Relaxed point defects in TaGeAs (P4/nmm)

Each is one defect in a periodic cell, named by the atoms that it adds and removes. Nearby atoms may have rearranged, and its site needn't be the most stable one. Unless it was free, the lattice is the bulk crystal's, which may come from another functional.

One interstitial H atom (As16Ge16HTa16), relaxed in r2SCAN with the lattice free:
49
Lattice="-7.1827 -7.1818 -0.0016 -7.1828 7.1818 0.0016 0 -7.1836 -7.9342" pbc="T T T"
Ge -4.464 -9.891 -7.929
Ge -9.857 -8.094 -7.929
Ge -6.261 -8.094 -7.929
Ge -2.675 -8.102 -7.929
Ge -11.645 -6.305 -7.93
Ge -8.059 -6.309 -7.885
Ge -4.473 -6.305 -7.93
Ge -9.864 -4.506 -7.882
Ge -6.255 -4.506 -7.882
Ge -8.059 -2.697 -7.877
Ge -4.472 -2.71 -7.927
Ge -6.261 -0.921 -7.928
Ta -6.241 -9.873 -5.868
Ta -2.695 -6.324 -5.87
Ta -2.694 -2.691 -5.866
Ta -6.241 0.858 -5.869
Ta -9.86 -6.309 -5.837
Ta -6.258 -6.309 -5.837
Ta -9.861 -2.706 -5.835
Ta -6.257 -2.706 -5.835
As -0.876 -4.496 -5.248
As -8.059 -8.094 -4.828
As -4.469 -8.098 -4.815
As -11.648 -4.507 -4.827
As -8.059 -4.507 -4.82
As -4.471 -4.507 -4.827
As -8.059 -0.917 -4.826
As -4.467 -0.916 -4.813
H -8.059 2.424 -3.711
As -9.852 -6.301 -3.083
As -6.266 -6.301 -3.083
As -13.456 -2.719 -3.075
As -9.855 -2.712 -3.081
As -6.263 -2.712 -3.081
As -2.662 -2.719 -3.075
As -9.861 0.877 -3.071
As -6.258 0.877 -3.071
Ta -8.059 -8.105 -2.067
Ta -11.66 -4.506 -2.067
Ta -8.059 -4.504 -2.063
Ta -4.458 -4.506 -2.067
Ta -11.653 -0.917 -2.068
Ta -8.059 -0.903 -2.066
Ta -4.465 -0.917 -2.068
Ta -8.059 2.685 -1.934
Ge -8.059 -6.313 -0.014
Ge -6.25 -4.506 -0.013
Ge -8.059 -2.697 -0.011
Ge -2.685 2.675 -0.011
